Relaxed surfaces of TaCoNi2 (I4/mmm)

Miller indices refer to the conventional cell with roughly a = 3.6 Å, c = 7.4 Å. A slab's termination, or an adsorbate's site, needn't be the most stable one. Unless it was free, the lattice is the bulk crystal's, which may come from another functional.

A (112) slab (12 Co, 24 Ni and 12 Ta atoms), relaxed in r2SCAN:
48
Lattice="4.5254 0 0 0 10.1395 0 0 0 25.4158" pbc="T T F"
Co 1.466 5.069 7.396
Co 1.466 10.138 7.396
Ni 3.713 1.22 7.514
Ta 1.416 2.543 7.522
Ni 3.714 3.84 7.494
Ni 3.713 6.289 7.514
Ta 1.416 7.613 7.522
Ni 3.714 8.91 7.494
Co 0.006 2.517 9.521
Ta 0.021 5.047 9.519
Co 0.006 7.586 9.521
Ta 0.021 10.116 9.519
Ni 2.255 1.275 9.583
Ni 2.262 3.785 9.571
Ni 2.255 6.345 9.583
Ni 2.262 8.855 9.571
Co 3.102 0.013 11.663
Ni 0.828 1.264 11.655
Ta 3.098 2.556 11.663
Ni 0.83 3.803 11.653
Co 3.102 5.083 11.663
Ni 0.828 6.334 11.655
Ta 3.098 7.625 11.663
Ni 0.83 8.873 11.653
Ni 3.938 1.271 13.761
Co 1.664 2.522 13.752
Ni 3.936 3.801 13.763
Ta 1.668 5.049 13.752
Ni 3.938 6.34 13.761
Co 1.664 7.592 13.752
Ni 3.936 8.871 13.763
Ta 1.668 10.119 13.752
Ni 2.511 1.26 15.833
Ni 2.505 3.819 15.844
Ni 2.511 6.329 15.833
Ni 2.505 8.889 15.844
Co 0.235 0.018 15.895
Ta 0.219 2.558 15.897
Co 0.235 5.088 15.895
Ta 0.219 7.628 15.897
Ni 1.053 1.315 17.902
Ni 1.052 3.764 17.922
Ta 3.35 5.062 17.894
Ni 1.053 6.385 17.902
Ni 1.052 8.834 17.922
Ta 3.35 10.131 17.894
Co 3.301 2.536 18.02
Co 3.301 7.606 18.02

A (001) slab (12 Co, 24 Ni and 12 Ta atoms), relaxed in r2SCAN with the first 16 atoms held:
48
Lattice="5.0845 0 0 0 10.1395 0 0 0 24.2594" pbc="T T F"
Ni 1.271 1.267 11.194
Ni 3.813 1.267 11.194
Ni 1.271 3.802 11.194
Ni 3.813 3.802 11.194
Ni 1.271 6.337 11.194
Ni 3.813 6.337 11.194
Ni 1.271 8.872 11.194
Ni 3.813 8.872 11.194
Co 2.542 0.012 13.066
Co 0 2.523 13.066
Ta 2.542 2.56 13.066
Ta 0 5.044 13.066
Co 2.542 5.081 13.066
Co 0 7.593 13.066
Ta 2.542 7.63 13.066
Ta 0 10.114 13.066
Ni 1.271 1.267 7.581
Ni 3.813 1.267 7.581
Ni 1.271 3.802 7.565
Ni 3.813 3.802 7.565
Ni 1.271 6.337 7.581
Ni 3.813 6.337 7.581
Ni 1.271 8.872 7.565
Ni 3.813 8.872 7.565
Co 0 0.023 9.282
Co 2.542 2.511 9.282
Ta 0 2.563 9.324
Ta 2.542 5.042 9.324
Co 0 5.093 9.282
Ta 0 7.633 9.324
Co 2.542 7.581 9.282
Ta 2.542 10.111 9.324
Ni 1.271 1.267 14.956
Ni 3.813 1.267 14.956
Ni 1.271 3.802 14.957
Ni 3.813 3.802 14.957
Ni 1.271 6.337 14.956
Ni 3.813 6.337 14.956
Ni 1.271 8.872 14.957
Ni 3.813 8.872 14.957
Co 0 0.007 16.634
Co 2.542 2.528 16.634
Co 0 5.077 16.634
Co 2.542 7.598 16.634
Ta 0 2.564 16.848
Ta 2.542 5.041 16.848
Ta 0 7.634 16.848
Ta 2.542 10.111 16.848

A (110) slab (8 Co, 16 Ni and 8 Ta atoms, net moment 0.8 μB), relaxed in r2SCAN with the first 16 atoms held:
32
Lattice="4.5254 0 0 1.669 4.2063 0 0 0 33.9232" pbc="T T F"
Ni 2.263 0 12.52
Ni 0.835 2.103 12.52
Co 0 0 13.776
Ta 3.097 2.103 13.812
Ni 2.263 0 15.055
Ni 0.835 2.103 15.055
Ta 0 0 16.297
Co 3.097 2.103 16.334
Ni 2.263 0 17.589
Ni 0.835 2.103 17.589
Co 0 0 18.845
Ta 3.097 2.103 18.882
Ni 2.263 0 20.124
Ni 0.835 2.103 20.124
Ta 0 0 21.367
Co 3.097 2.103 21.403
Ni 2.263 0 7.579
Ni 0.835 2.103 7.579
Co 0 0 8.53
Ta 3.097 2.103 8.776
Ni 2.263 0 10.041
Ni 0.835 2.103 10.041
Ta 0 0 11.184
Co 3.097 2.103 11.269
Ni 2.263 0 22.652
Ni 0.835 2.103 22.652
Co 0 0 23.939
Ta 3.097 2.103 23.974
Ni 2.263 0 25.252
Ni 0.835 2.103 25.252
Ta 0 0 26.282
Co 3.097 2.103 26.431

A (114) slab (16 Co, 32 Ni and 16 Ta atoms, net moment 0.1 μB), relaxed in r2SCAN:
64
Lattice="5.0845 0 0 0 12.6045 0 0 0 26.9465" pbc="T T F"
Ni 1.271 1.813 7.595
Ni 3.813 1.813 7.595
Co 2.542 12.31 8.18
Co 0 5.902 8.292
Ta 0 12.392 8.343
Ta 2.542 6.191 8.391
Ni 1.268 3.967 9.002
Ni 3.817 3.967 9.002
Ni 1.328 10.256 9.027
Ni 3.756 10.256 9.027
Ta 0 8.064 9.497
Ta 2.542 1.807 9.683
Co 0 1.861 9.711
Co 2.542 8.161 9.693
Ni 1.28 6.048 10.497
Ni 3.804 6.048 10.497
Ni 1.266 12.338 10.493
Ni 3.818 12.338 10.493
Co 0 10.15 11.141
Ta 0 3.909 11.225
Co 2.542 3.898 11.205
Ta 2.542 10.211 11.253
Ni 1.248 8.065 11.927
Ni 3.836 8.065 11.927
Ni 1.271 1.767 11.974
Ni 3.814 1.767 11.974
Co 0 5.93 12.75
Ta 2.542 5.924 12.74
Ta 0 12.194 12.707
Co 2.542 12.247 12.743
Ni 1.275 3.808 13.474
Ni 3.81 3.808 13.474
Ni 1.267 10.096 13.472
Ni 3.817 10.096 13.472
Co 0 1.658 14.203
Ta 2.542 1.71 14.24
Ta 0 7.981 14.207
Co 2.542 7.974 14.197
Ni 1.294 5.839 15.019
Ni 3.791 5.839 15.019
Ni 1.272 12.137 14.973
Ni 3.813 12.137 14.973
Ta 0 3.693 15.693
Co 0 10.007 15.742
Ta 2.542 9.996 15.722
Co 2.542 3.754 15.806
Ni 1.262 7.857 16.45
Ni 3.822 7.857 16.45
Ni 1.276 1.567 16.453
Ni 3.809 1.567 16.453
Co 2.542 12.043 17.236
Co 0 5.743 17.253
Ta 0 12.098 17.263
Ta 2.542 5.841 17.45
Ni 1.214 3.649 17.919
Ni 3.871 3.649 17.919
Ni 1.275 9.938 17.944
Ni 3.81 9.938 17.944
Ta 2.542 1.512 18.604
Ta 0 7.714 18.556
Co 2.542 8.003 18.655
Co 0 1.595 18.767
Ni 1.271 12.091 19.352
Ni 3.813 12.091 19.352
